Relaxed point defects in Hf7SiO16 (Pc)

Each is one defect in a periodic cell, named by the atoms that it adds and removes. Nearby atoms may have rearranged, and its site needn't be the most stable one. Unless it was free, the lattice is the bulk crystal's, which may come from another functional.

Si in place of one O atom (Hf28O63Si5, charge -5, atomic moments summing to 0.7 μB), loosely relaxed in r2SCAN:
96
Lattice="6.434 0 7.3687 0 10.1375 0 -8.4037 0 7.0215" pbc="T T T"
Hf -0.072 10.045 0.123
O 0.007 1.141 1.747
O -0.191 6.054 1.753
O -0.763 3.451 2.33
O -0.962 8.708 2.337
Si 0.892 2.598 2.372
Hf 0.983 7.604 2.379
O -2.354 0.888 3.118
O 1.341 4.14 3.133
O 1.268 9.372 3.322
Hf 3.008 0.137 3.512
Hf -4.164 4.964 3.563
Hf -0.557 5.108 3.602
O -2.292 6.195 3.61
Hf 3.13 4.89 3.727
Hf -0.602 0.151 3.754
O 0.479 1.879 3.986
O -3.181 8.628 4.046
O -2.911 3.447 4.082
O 0.52 6.794 4.283
O -4.22 0.946 5.229
O -4.339 6.014 5.214
O -0.391 4.224 5.308
O -0.372 9.015 5.347
O 2.853 0.912 5.381
O 3.213 5.99 5.388
O 2.474 3.537 5.534
O -1.337 1.274 5.65
Hf -3.013 7.433 5.658
Hf 4.288 2.358 5.752
Hf -6.73 2.491 5.86
O -5.001 3.485 5.934
Hf 4.306 7.561 5.908
O -5.477 8.355 5.886
Hf 0.538 2.557 5.988
Si 0.435 7.597 6.014
Hf -2.925 2.592 6.142
O -1.207 6.831 6.136
O 2.031 8.389 6.063
O -2.764 4.561 6.708
O -6.579 0.715 6.8
O -6.569 6.067 6.76
O 0.999 6.21 6.84
O -2.844 9.166 6.751
Hf -4.776 9.942 6.892
O 4.635 4.052 6.997
O 4.502 9.277 7.012
Hf 2.616 4.984 7.124
Hf -4.759 5.177 7.087
O 0.793 0.884 7.161
Hf -0.775 5.026 7.248
Hf -1.038 9.994 7.206
Hf 2.514 10.005 7.158
Hf 6.404 4.959 7.352
O 1.006 3.842 7.527
O -7.413 8.338 7.503
O -4.032 1.589 7.56
O -3.718 6.861 7.586
O 3.652 1.648 7.67
O -7.292 3.306 7.711
O 0.053 8.391 7.732
O 3.725 6.729 7.77
Si -1.363 2.902 8.526
O -4.702 4.229 8.833
O -4.791 9.302 8.816
O -1.579 0.458 8.967
O -1.064 6.029 9.033
O 2.6 9.247 9.003
O 3.012 4.379 9.089
Hf -3.669 2.524 9.317
Hf 3.871 2.59 9.441
Hf -3.72 7.592 9.463
Hf 3.724 7.641 9.543
O -5.929 1.847 9.555
O -5.678 6.656 9.599
O 1.82 1.874 9.782
O 1.825 6.695 9.83
Hf -0.024 7.55 9.779
Si 0.299 2.54 9.925
O -1.981 8.399 9.937
Hf -1.736 4.651 10.497
O -3.352 5.979 10.542
O 0.501 4.047 10.629
O 0.341 9.407 10.562
Hf 2.14 0.099 10.84
O -3.499 1.022 10.825
Hf -1.629 0.053 10.921
O -3.727 3.604 11.209
O -4.346 8.582 11.227
O -0.241 1.646 11.304
O -0.422 6.858 11.616
O -1.41 4.057 12.59
O -1.546 9.008 12.622
O -2.316 1.464 13.157
Si -0.608 7.544 13.169
O -2.32 6.709 13.32
